Relaxed structures from a DFT study of C on As's site at the Ga core of the perfect 60° dislocation in GaAs (F-43m)

They can include metastable forms and reference structures, such as a clean host or a free molecule. Learned potentials proposed many of the starting structures, and made any amorphous part.

The defect in the dipole's cell (As287CGa288), relaxed in r2SCAN:
576
Lattice="18.9511 -19.7375 -0.8986 22.6495 19.7375 0.508 0 0 16.0337" pbc="T T T"
As 24.826 -0.43 -0.239
As 23.023 -3.704 0.007
Ga 18.338 -2.88 -0.007
Ga 25.331 -2.858 0.008
Ga 23.186 -6.166 0.138
As 16.099 -3.755 0.083
As 20.632 -16.862 0.213
Ga 23.015 -16.025 0.208
As 23.186 -13.557 0.237
As 25.609 -10.269 0.229
Ga 20.927 -9.451 0.222
As 20.878 -6.989 0.161
As 27.963 -6.91 0.201
Ga 16.265 -6.199 0.223
As 30.348 -3.421 0.171
Ga 16.097 -16.041 0.27
As 16.268 -13.585 0.333
Ga 25.552 -12.762 0.251
Ga 18.572 -12.744 0.268
As 18.623 -10.286 0.269
Ga 27.955 -9.43 0.269
Ga 30.304 -5.975 0.267
Ga 14.052 -9.495 0.39
As 14.008 -7.068 0.391
Ga 11.646 -3.014 0.414
As 11.138 -0.64 0.382
As 11.768 -10.315 0.518
Ga 32.884 -2.725 0.486
Ga 9.477 -6.368 0.625
As 7.164 -7.046 0.731
As 9.472 -3.985 0.748
As 40.415 -0.436 0.668
As 33.484 -0.312 0.747
Ga 35.884 0.435 0.697
As 36.437 2.862 0.847
Ga 5.17 -2.856 0.88
Ga 34.405 7.006 0.969
As 5.704 -0.438 1.075
Ga 8.131 0.333 1.069
Ga 1.186 0.438 1.05
As 8.819 2.746 1.138
Ga 31.798 3.909 1.097
As 32.094 6.309 1.077
C 29.927 3.203 1.244
As 11.317 6.006 1.249
Ga 27.592 7.075 1.243
Ga 29.816 10.283 1.172
Ga 11.358 3.454 1.265
Ga 13.655 6.926 1.326
As 13.66 9.448 1.273
As 27.526 9.495 1.267
Ga 16.006 10.273 1.348
Ga 25.336 13.583 1.344
Ga 25.467 3.723 1.432
As 18.412 6.152 1.409
As 25.335 6.179 1.361
Ga 20.721 6.979 1.407
As 20.675 9.442 1.379
Ga 22.982 10.277 1.355
As 23.031 12.735 1.383
As 16.066 12.762 1.353
Ga 18.426 13.558 1.397
As 25.505 16.037 1.423
As 14.448 -0.539 1.544
As 16.261 2.837 1.462
As 23.222 2.859 1.514
Ga 18.567 3.686 1.493
As 18.62 16.022 1.459
Ga 20.993 16.862 1.468
As 21.37 -0.438 1.746
As 28.361 -0.24 1.734
Ga 16.68 0.388 1.665
Ga 23.631 0.421 1.726
Ga 30.207 1.335 1.837
As 19.523 -3.713 2.02
Ga 21.802 -2.877 1.98
As 26.64 -3.604 2.052
Ga 14.934 -2.925 2.069
Ga 28.989 -2.675 2.091
Ga 19.52 -16.025 2.225
Ga 22.037 -12.729 2.241
As 22.098 -10.26 2.228
Ga 24.431 -9.437 2.222
As 17.423 -7.011 2.227
As 24.406 -6.956 2.157
Ga 19.702 -6.168 2.156
Ga 26.736 -6.097 2.179
As 17.181 -16.884 2.263
As 19.706 -13.564 2.265
Ga 15.173 -12.727 2.347
As 29.12 -10.313 2.291
Ga 17.482 -9.458 2.277
As 31.479 -6.88 2.301
As 15.198 -10.293 2.378
Ga 12.873 -6.263 2.412
As 12.751 -3.85 2.398
Ga 10.64 -9.522 2.543
Ga 33.857 -6.114 2.452
As 34.01 -3.632 2.504
As 10.617 -7.122 2.601
Ga 36.443 -2.862 2.569
As 36.95 -0.43 2.69
Ga 39.332 0.418 2.681
Ga 32.42 0.779 2.72
Ga 6.076 -6.207 2.759
Ga 8.462 -3.092 2.794
Ga 35.407 3.804 2.844
As 6.16 -3.775 2.86
Ga 28.938 3.85 2.893
As 2.264 -0.417 3.049
As 33.121 3.113 2.964
As 35.533 6.22 2.951
As 9.046 -0.724 3.096
Ga 4.642 0.436 3.077
As 5.197 2.865 3.108
Ga 7.649 3.623 3.137
Ga 30.993 7.128 3.088
As 7.759 6.115 3.161
As 28.743 6.26 3.209
Ga 10.14 6.895 3.232
As 30.966 9.527 3.157
As 12.671 2.708 3.308
Ga 12.49 10.326 3.255
Ga 26.403 10.299 3.287
As 26.43 12.737 3.335
Ga 13.148 0.238 3.428
As 26.709 2.957 3.397
Ga 14.994 3.638 3.423
As 14.883 6.124 3.354
As 21.894 6.158 3.416
Ga 17.213 6.966 3.4
Ga 24.178 7 3.359
As 17.184 9.444 3.362
As 24.12 9.452 3.352
Ga 19.515 10.262 3.382
As 19.575 12.729 3.399
Ga 21.905 13.562 3.397
Ga 24.432 16.885 3.443
As 19.777 2.859 3.525
Ga 22.055 3.701 3.5
As 22.098 16.021 3.462
As 17.904 -0.442 3.717
Ga 20.168 0.411 3.71
Ga 27.074 0.534 3.674
As 24.852 -0.411 3.765
As 23.03 -3.695 4.012
Ga 18.341 -2.877 4.001
Ga 25.339 -2.847 4.01
Ga 23.19 -6.16 4.144
As 16.102 -3.751 4.092
As 20.632 -16.862 4.221
Ga 23.015 -16.025 4.216
As 23.186 -13.557 4.245
As 25.609 -10.268 4.236
Ga 20.929 -9.448 4.229
As 20.881 -6.986 4.168
As 27.963 -6.908 4.207
Ga 16.27 -6.192 4.231
As 30.341 -3.416 4.178
Ga 16.083 -16.04 4.272
As 16.266 -13.584 4.338
Ga 25.552 -12.761 4.259
Ga 18.571 -12.743 4.275
As 18.623 -10.284 4.276
Ga 27.956 -9.429 4.274
Ga 30.303 -5.973 4.269
Ga 14.067 -9.481 4.398
As 14.013 -7.057 4.4
Ga 11.646 -3.015 4.422
As 11.138 -0.641 4.391
As 11.784 -10.289 4.527
Ga 32.864 -2.709 4.492
Ga 9.476 -6.37 4.632
As 7.163 -7.05 4.74
As 40.415 -0.437 4.674
As 33.412 -0.272 4.69
Ga 35.843 0.453 4.68
As 9.472 -3.987 4.756
As 36.413 2.875 4.833
Ga 5.17 -2.857 4.889
Ga 32.128 3.958 5.022
Ga 34.432 7.041 4.976
As 5.704 -0.439 5.084
Ga 8.13 0.333 5.078
Ga 1.187 0.437 5.059
As 8.819 2.746 5.147
As 29.883 3.115 5.088
As 32.124 6.354 5.074
Ga 27.591 7.034 5.232
Ga 29.817 10.28 5.181
Ga 11.359 3.454 5.274
As 11.317 6.006 5.258
Ga 13.655 6.926 5.335
As 13.66 9.448 5.281
As 27.536 9.465 5.264
Ga 25.51 3.743 5.393
As 18.414 6.152 5.418
As 25.328 6.185 5.363
Ga 20.723 6.979 5.415
As 20.676 9.442 5.388
Ga 16.006 10.274 5.357
Ga 22.982 10.276 5.364
As 23.032 12.734 5.392
As 16.066 12.762 5.361
Ga 18.427 13.557 5.406
Ga 25.337 13.583 5.355
As 25.505 16.037 5.433
As 16.26 2.837 5.472
As 23.257 2.867 5.504
Ga 18.566 3.686 5.504
As 18.62 16.022 5.467
Ga 20.993 16.861 5.476
As 14.448 -0.539 5.553
As 28.28 -0.348 5.749
Ga 16.68 0.388 5.674
Ga 23.642 0.426 5.727
As 21.379 -0.433 5.752
As 19.527 -3.71 6.027
Ga 21.806 -2.874 5.986
As 26.612 -3.648 6.061
Ga 14.934 -2.925 6.077
Ga 28.957 -2.752 6.112
Ga 30.262 0.936 6.056
Ga 19.514 -16.025 6.229
Ga 22.033 -12.733 6.249
As 22.093 -10.266 6.236
Ga 24.424 -9.448 6.23
As 17.425 -7.01 6.235
As 24.393 -6.972 6.165
Ga 19.704 -6.167 6.164
Ga 26.721 -6.127 6.188
As 17.172 -16.883 6.265
As 19.702 -13.566 6.273
As 29.12 -10.312 6.298
Ga 17.484 -9.459 6.285
As 31.478 -6.878 6.306
Ga 15.174 -12.731 6.357
As 15.199 -10.294 6.387
Ga 12.872 -6.263 6.421
As 12.75 -3.85 6.407
Ga 33.855 -6.109 6.455
As 34.01 -3.622 6.5
Ga 10.64 -9.521 6.553
As 10.616 -7.122 6.611
Ga 36.443 -2.854 6.572
As 36.931 -0.419 6.674
Ga 39.321 0.42 6.678
Ga 6.077 -6.21 6.768
Ga 8.462 -3.094 6.802
Ga 32.547 0.733 6.797
As 6.16 -3.778 6.868
Ga 35.44 3.789 6.873
As 33.152 3.088 7.008
As 35.533 6.212 6.96
As 9.047 -0.726 7.104
As 2.263 -0.418 7.058
Ga 4.641 0.436 7.086
As 5.195 2.865 7.117
Ga 7.647 3.623 7.146
Ga 31.004 7.111 7.103
Ga 28.781 3.89 7.155
As 7.758 6.115 7.169
As 28.728 6.298 7.242
Ga 10.139 6.895 7.24
As 30.967 9.514 7.164
As 12.673 2.709 7.318
Ga 12.49 10.327 7.262
Ga 26.41 10.284 7.287
As 26.433 12.725 7.339
Ga 13.149 0.238 7.436
As 26.612 2.909 7.432
Ga 14.997 3.639 7.434
As 14.885 6.125 7.363
As 21.897 6.156 7.424
Ga 17.215 6.966 7.409
Ga 24.179 6.998 7.374
As 17.185 9.444 7.371
As 24.123 9.449 7.36
Ga 19.516 10.261 7.392
As 19.575 12.729 7.408
Ga 21.905 13.561 7.406
As 19.79 2.86 7.528
Ga 22.074 3.7 7.498
As 22.097 16.021 7.471
Ga 24.433 16.883 7.453
As 17.907 -0.441 7.724
Ga 20.172 0.412 7.716
Ga 27.057 0.491 7.709
As 24.831 -0.432 7.778
As 23.021 -3.706 8.022
Ga 18.342 -2.876 8.009
Ga 25.329 -2.867 8.021
As 16.103 -3.75 8.1
As 20.623 -16.86 8.229
Ga 23.009 -16.026 8.224
As 25.606 -10.273 8.245
Ga 20.927 -9.452 8.238
As 20.877 -6.99 8.177
As 27.961 -6.917 8.217
Ga 16.271 -6.192 8.239
Ga 23.185 -6.169 8.153
As 30.34 -3.432 8.193
Ga 16.101 -16.039 8.289
As 16.267 -13.583 8.349
As 23.183 -13.558 8.253
Ga 25.55 -12.764 8.267
Ga 18.572 -12.743 8.285
As 18.622 -10.286 8.286
Ga 27.954 -9.436 8.283
Ga 30.303 -5.986 8.281
Ga 14.068 -9.481 8.406
As 14.014 -7.057 8.408
Ga 11.645 -3.015 8.432
As 11.138 -0.641 8.4
As 11.785 -10.29 8.536
Ga 32.877 -2.736 8.505
Ga 9.476 -6.37 8.642
As 7.164 -7.054 8.749
As 40.405 -0.432 8.676
Ga 35.898 0.443 8.708
As 9.472 -3.987 8.765
As 33.493 -0.315 8.751
Ga 5.17 -2.858 8.897
As 36.439 2.868 8.863
Ga 32.128 3.968 9.047
Ga 34.44 7.041 8.987
As 5.704 -0.44 9.091
Ga 8.13 0.332 9.086
Ga 1.18 0.44 9.063
As 32.128 6.358 9.093
As 8.819 2.745 9.155
As 29.889 3.123 9.196
Ga 29.82 10.274 9.192
Ga 11.359 3.454 9.282
As 11.316 6.006 9.265
Ga 13.655 6.927 9.342
Ga 27.579 7.056 9.271
As 13.66 9.449 9.288
As 27.532 9.479 9.284
Ga 25.473 3.733 9.44
As 18.417 6.151 9.427
As 25.326 6.179 9.378
Ga 20.727 6.976 9.426
As 20.679 9.439 9.396
Ga 16.005 10.276 9.363
Ga 22.986 10.273 9.374
As 23.034 12.731 9.401
As 16.064 12.766 9.366
Ga 18.425 13.561 9.412
Ga 25.341 13.571 9.363
As 25.507 16.029 9.441
As 16.27 2.838 9.481
As 23.231 2.857 9.528
Ga 18.581 3.685 9.513
As 18.617 16.027 9.471
Ga 20.991 16.865 9.482
As 14.45 -0.538 9.561
Ga 16.683 0.389 9.682
Ga 23.632 0.417 9.742
As 21.37 -0.439 9.762
As 28.275 -0.362 9.773
As 19.522 -3.714 10.036
Ga 21.801 -2.88 9.997
As 26.608 -3.657 10.072
Ga 14.935 -2.925 10.086
Ga 28.954 -2.768 10.125
Ga 30.267 0.904 10.066
Ga 19.513 -16.026 10.245
As 22.091 -10.269 10.246
Ga 24.423 -9.452 10.239
As 17.422 -7.013 10.244
As 24.39 -6.976 10.174
Ga 19.701 -6.17 10.173
Ga 26.719 -6.135 10.197
As 17.171 -16.882 10.289
As 19.701 -13.567 10.283
Ga 22.032 -12.735 10.259
As 29.119 -10.316 10.307
Ga 17.481 -9.461 10.295
As 31.478 -6.885 10.318
Ga 15.171 -12.733 10.369
As 15.197 -10.297 10.397
Ga 12.872 -6.264 10.43
As 12.751 -3.851 10.415
Ga 33.856 -6.119 10.468
As 34.014 -3.635 10.519
Ga 10.639 -9.524 10.564
As 10.616 -7.124 10.62
Ga 36.448 -2.86 10.585
As 36.957 -0.428 10.706
Ga 39.336 0.419 10.696
Ga 6.077 -6.211 10.776
Ga 8.461 -3.094 10.811
Ga 32.56 0.728 10.804
As 6.159 -3.778 10.876
Ga 35.438 3.785 10.891
As 33.149 3.085 11.028
As 35.531 6.208 10.973
As 9.046 -0.726 11.113
As 2.261 -0.417 11.061
Ga 4.639 0.436 11.091
As 5.195 2.864 11.123
Ga 31.003 7.106 11.13
Ga 7.647 3.622 11.153
As 7.757 6.114 11.177
Ga 10.139 6.893 11.248
As 30.967 9.51 11.176
As 12.673 2.709 11.324
Ga 28.783 3.89 11.275
As 28.725 6.299 11.268
Ga 12.49 10.323 11.272
Ga 26.412 10.278 11.316
Ga 13.148 0.238 11.444
Ga 14.997 3.638 11.439
As 14.884 6.125 11.37
As 21.899 6.154 11.438
Ga 17.214 6.966 11.415
Ga 24.182 6.994 11.392
As 17.184 9.445 11.377
As 24.124 9.446 11.373
Ga 19.515 10.262 11.397
As 19.575 12.73 11.413
As 26.434 12.722 11.354
Ga 21.904 13.562 11.412
As 19.795 2.86 11.548
As 26.613 2.904 11.459
Ga 22.081 3.697 11.532
As 22.097 16.022 11.476
Ga 24.432 16.885 11.456
As 17.904 -0.442 11.733
Ga 20.169 0.41 11.728
Ga 27.052 0.485 11.734
As 24.826 -0.436 11.788
As 23.018 -3.709 12.032
Ga 18.34 -2.877 12.019
Ga 25.326 -2.871 12.033
As 16.101 -3.752 12.109
As 20.633 -16.863 12.237
Ga 23.015 -16.026 12.232
Ga 20.925 -9.454 12.248
As 20.874 -6.992 12.186
As 27.96 -6.919 12.227
Ga 16.269 -6.194 12.248
Ga 23.183 -6.172 12.163
As 30.339 -3.435 12.203
Ga 16.08 -16.041 12.309
As 23.185 -13.559 12.262
Ga 25.551 -12.764 12.276
Ga 18.569 -12.746 12.295
As 18.619 -10.288 12.295
As 25.607 -10.274 12.254
Ga 27.954 -9.437 12.293
Ga 30.303 -5.988 12.291
As 16.263 -13.586 12.361
Ga 14.065 -9.484 12.416
As 14.012 -7.06 12.417
Ga 11.645 -3.016 12.439
As 11.138 -0.641 12.408
As 11.782 -10.295 12.546
Ga 32.877 -2.734 12.518
Ga 9.476 -6.371 12.651
As 40.418 -0.437 12.69
Ga 35.894 0.446 12.723
As 7.163 -7.053 12.757
As 9.472 -3.988 12.774
As 33.488 -0.313 12.768
Ga 5.169 -2.856 12.904
As 36.408 2.873 12.896
Ga 34.428 7.035 12.999
As 5.702 -0.438 13.098
Ga 8.129 0.333 13.094
Ga 1.188 0.437 13.073
Ga 32.119 3.942 13.083
As 32.122 6.341 13.115
As 8.819 2.746 13.163
Ga 29.816 10.276 13.201
As 29.872 3.146 13.325
Ga 11.359 3.455 13.289
As 11.316 6.006 13.274
Ga 27.597 7.02 13.319
As 13.66 9.448 13.298
As 27.538 9.455 13.308
As 18.414 6.152 13.434
As 25.331 6.176 13.396
Ga 13.655 6.926 13.35
Ga 20.723 6.979 13.434
As 20.675 9.442 13.403
Ga 16.006 10.272 13.372
Ga 22.982 10.275 13.381
As 23.031 12.735 13.407
As 16.067 12.76 13.376
Ga 18.427 13.557 13.421
Ga 25.336 13.583 13.368
As 25.504 16.038 13.447
As 16.261 2.836 13.487
Ga 18.568 3.685 13.519
Ga 25.529 3.735 13.494
As 18.623 16.021 13.482
Ga 20.995 16.862 13.491
As 14.448 -0.54 13.57
As 23.27 2.865 13.557
Ga 16.68 0.387 13.69
As 21.371 -0.437 13.77
As 28.264 -0.363 13.788
Ga 23.632 0.421 13.755
As 19.523 -3.714 14.045
Ga 21.802 -2.878 14.007
As 26.606 -3.657 14.081
Ga 14.933 -2.926 14.094
Ga 28.95 -2.762 14.131
Ga 30.264 0.896 14.055
Ga 19.52 -16.027 14.249
Ga 24.423 -9.452 14.248
As 24.39 -6.976 14.183
Ga 19.701 -6.171 14.183
Ga 26.718 -6.133 14.206
As 17.183 -16.886 14.29
As 19.704 -13.567 14.291
Ga 22.034 -12.735 14.266
As 22.092 -10.269 14.254
As 29.12 -10.313 14.317
Ga 17.478 -9.464 14.304
As 17.421 -7.015 14.253
As 31.479 -6.882 14.329
Ga 15.163 -12.739 14.379
As 15.193 -10.302 14.406
Ga 12.871 -6.265 14.438
As 12.75 -3.851 14.424
Ga 33.858 -6.119 14.476
As 34.019 -3.637 14.526
Ga 10.636 -9.526 14.572
As 10.615 -7.126 14.628
Ga 36.451 -2.861 14.592
As 36.958 -0.43 14.715
Ga 39.337 0.416 14.704
Ga 6.076 -6.207 14.783
Ga 8.462 -3.092 14.819
Ga 32.553 0.732 14.822
As 6.159 -3.775 14.884
Ga 35.373 3.777 14.928
As 35.522 6.199 14.982
As 9.046 -0.724 15.12
As 2.264 -0.416 15.074
Ga 4.642 0.437 15.102
As 5.197 2.865 15.133
As 33.072 3.097 15.112
Ga 30.978 7.113 15.143
Ga 7.648 3.623 15.162
As 7.758 6.115 15.187
As 30.963 9.515 15.182
As 12.671 2.709 15.333
As 28.741 6.216 15.304
Ga 10.139 6.894 15.258
Ga 12.49 10.325 15.281
Ga 26.403 10.298 15.31
Ga 14.995 3.638 15.448
As 14.883 6.124 15.379
As 21.894 6.157 15.444
Ga 17.213 6.966 15.424
Ga 24.179 6.998 15.402
As 17.184 9.444 15.387
As 24.12 9.45 15.378
Ga 19.514 10.262 15.407
As 19.575 12.729 15.424
As 26.43 12.737 15.356
Ga 21.904 13.562 15.421
Ga 13.148 0.238 15.452
As 19.78 2.858 15.548
As 26.696 2.926 15.512
Ga 22.061 3.699 15.526
As 22.097 16.022 15.487
Ga 24.432 16.886 15.467
Ga 28.961 3.781 15.628
As 17.903 -0.444 15.742
Ga 20.167 0.41 15.735
Ga 27.047 0.5 15.76
